Relaxed structures from a DFT study of WF6 adsorbed on bare In0.5Ga0.5As(110)

They can include metastable forms and reference structures, such as a clean host or a free molecule. Learned potentials proposed many of the starting structures, and made any amorphous part.

A slab (As30F6Ga15In15W), relaxed in r2SCAN+rVV10 with the first 24 atoms held:
67
Lattice="10.1604 0 0 -0.0606 14.3474 0 0 0 30" pbc="T T F"
As 9.29 2.441 5
As 2.495 7.223 5.001
As 5.863 12.005 5.002
As 2.868 0.101 5.187
As 6.235 4.884 5.186
As 9.6 9.665 5.185
In 0.324 0.246 5.726
In 3.692 5.027 5.726
In 7.057 9.808 5.729
Ga 7.025 2.679 5.833
Ga 0.23 7.46 5.834
Ga 3.598 12.243 5.835
As 5.894 1.146 7.337
In 0.028 3.471 7.277
As 9.26 5.927 7.338
In 3.393 8.253 7.279
As 2.467 10.711 7.339
In 6.761 13.036 7.279
Ga 3.418 1.101 7.382
Ga 6.785 5.884 7.382
Ga -0.008 10.668 7.379
As 2.648 3.445 7.492
As 6.013 8.226 7.495
As 9.381 13.01 7.493
As 5.929 4.774 9.44
As 9.292 9.563 9.443
As 2.509 14.321 9.439
As 9.461 2.248 9.519
In 6.837 2.317 9.484
Ga 3.453 4.708 9.461
In 0.049 7.109 9.471
As 2.673 7.062 9.535
Ga 6.807 9.462 9.5
As 6.051 11.841 9.547
In 3.421 11.858 9.498
Ga 0.027 14.237 9.492
As 2.57 3.537 11.423
Ga 0.122 3.525 11.471
As 5.887 8.292 11.489
As 9.287 13.067 11.497
As 6.085 1.029 11.646
As 9.403 5.813 11.582
Ga 3.419 8.211 11.621
As 2.641 10.571 11.646
Ga 6.815 13.016 11.615
In 3.45 1.076 11.682
In 6.769 5.825 11.731
In 0.01 10.581 11.738
Ga 3.723 12.147 13.137
Ga 7 2.659 13.196
Ga 0.304 7.268 13.218
In 0.402 0.156 13.278
In 7.039 9.789 13.265
In 3.513 4.963 13.372
As 9.431 2.503 13.567
As 2.659 7.377 13.8
As 6.061 12.148 13.796
As 6.053 4.686 14.035
As 9.493 9.369 14.002
As 2.797 14.227 13.993
F 1.815 3.643 14.544
F 9.937 5.321 14.729
W 0.333 3.845 15.811
F 0.787 2.061 16.051
F 8.657 3.779 16.066
F 1.556 5.15 16.333
F 0.221 3.724 17.659

A slab (As30F6Ga15In15W), relaxed in r2SCAN+rVV10 with the first 24 atoms held:
67
Lattice="10.1604 0 0 -0.0606 14.3474 0 0 0 30" pbc="T T F"
As 9.29 2.441 5
As 2.495 7.223 5.001
As 5.863 12.005 5.002
As 2.868 0.101 5.187
As 6.235 4.884 5.186
As 9.6 9.665 5.185
In 0.324 0.246 5.726
In 3.692 5.027 5.726
In 7.057 9.808 5.729
Ga 7.025 2.679 5.833
Ga 0.23 7.46 5.834
Ga 3.598 12.243 5.835
As 5.894 1.146 7.337
In 0.028 3.471 7.277
As 9.26 5.927 7.338
In 3.393 8.253 7.279
As 2.467 10.711 7.339
In 6.761 13.036 7.279
Ga 3.418 1.101 7.382
Ga 6.785 5.884 7.382
Ga -0.008 10.668 7.379
As 2.648 3.445 7.492
As 6.013 8.226 7.495
As 9.381 13.01 7.493
As 5.924 4.779 9.444
As 9.302 9.538 9.436
As 2.502 14.34 9.441
In 6.843 2.324 9.472
As 9.467 2.28 9.533
Ga 3.439 4.679 9.499
In 0.053 7.075 9.497
As 2.683 7.057 9.546
Ga 6.821 9.455 9.493
As 6.032 11.813 9.52
In 3.409 11.883 9.486
Ga 0.026 14.273 9.461
As 9.302 13.102 11.422
As 2.519 3.509 11.489
As 5.918 8.284 11.496
Ga 6.855 13.09 11.471
As 6.035 1.031 11.584
Ga 0.051 3.428 11.621
As 9.434 5.788 11.645
Ga 3.447 8.233 11.615
As 2.656 10.593 11.646
In 3.4 1.042 11.733
In 6.803 5.799 11.737
In 0.021 10.64 11.68
Ga 0.356 7.365 13.136
Ga 7.097 2.488 13.217
Ga 3.568 12.223 13.197
In 3.671 5.007 13.264
In 7.134 9.719 13.277
In 0.141 0.177 13.375
As 5.999 12.065 13.563
As 9.452 2.594 13.8
As 2.693 7.365 13.796
As 6.125 4.589 14.002
As 9.59 9.446 13.992
As 2.622 14.251 14.037
F 8.539 13.197 14.537
F 6.571 0.534 14.736
W 7.06 13.399 15.809
F 7.513 11.614 16.048
F 5.222 13.335 16.058
F 8.356 0.342 16.337
F 6.939 13.277 17.657

A slab (As30F6Ga15In15W), relaxed in r2SCAN+rVV10 with the first 24 atoms held:
67
Lattice="10.1604 0 0 -0.0606 14.3474 0 0 0 30" pbc="T T F"
As 9.29 2.441 5
As 2.495 7.223 5.001
As 5.863 12.005 5.002
As 2.868 0.101 5.187
As 6.235 4.884 5.186
As 9.6 9.665 5.185
In 0.324 0.246 5.726
In 3.692 5.027 5.726
In 7.057 9.808 5.729
Ga 7.025 2.679 5.833
Ga 0.23 7.46 5.834
Ga 3.598 12.243 5.835
As 5.894 1.146 7.337
In 0.028 3.471 7.277
As 9.26 5.927 7.338
In 3.393 8.253 7.279
As 2.467 10.711 7.339
In 6.761 13.036 7.279
Ga 3.418 1.101 7.382
Ga 6.785 5.884 7.382
Ga -0.008 10.668 7.379
As 2.648 3.445 7.492
As 6.013 8.226 7.495
As 9.381 13.01 7.493
As 5.928 4.767 9.438
As 9.295 9.551 9.436
As 2.502 14.334 9.438
In 6.848 2.307 9.486
As 9.473 2.271 9.532
Ga 3.443 4.687 9.487
In 0.054 7.093 9.483
As 2.679 7.053 9.536
Ga 6.81 9.473 9.487
As 6.045 11.838 9.537
In 3.42 11.874 9.488
Ga 0.017 14.254 9.48
As 2.537 3.517 11.478
As 5.906 8.307 11.481
As 9.275 13.092 11.462
As 6.074 1.019 11.634
Ga 0.071 3.45 11.592
As 9.439 5.796 11.626
Ga 3.441 8.24 11.591
As 2.648 10.585 11.637
Ga 6.812 13.023 11.593
In 3.447 1.059 11.701
In 6.813 5.848 11.694
In 0.022 10.637 11.69
Ga 7.134 2.6 13.141
Ga 0.345 7.372 13.127
Ga 3.698 12.171 13.147
In 3.674 5.035 13.243
In 0.281 0.234 13.27
In 7.038 9.825 13.252
As 9.476 2.601 13.782
As 2.682 7.382 13.785
As 6.046 12.169 13.789
As 6.144 4.654 13.969
As 9.51 9.422 13.953
As 2.709 14.22 13.972
F 9.224 13.315 15.092
F 0.812 11.773 16.203
F 8.424 11.299 16.537
W 9.542 12.725 16.855
F 0.466 14.199 17.077
F 8.103 13.725 17.411
F 9.882 12.151 18.56
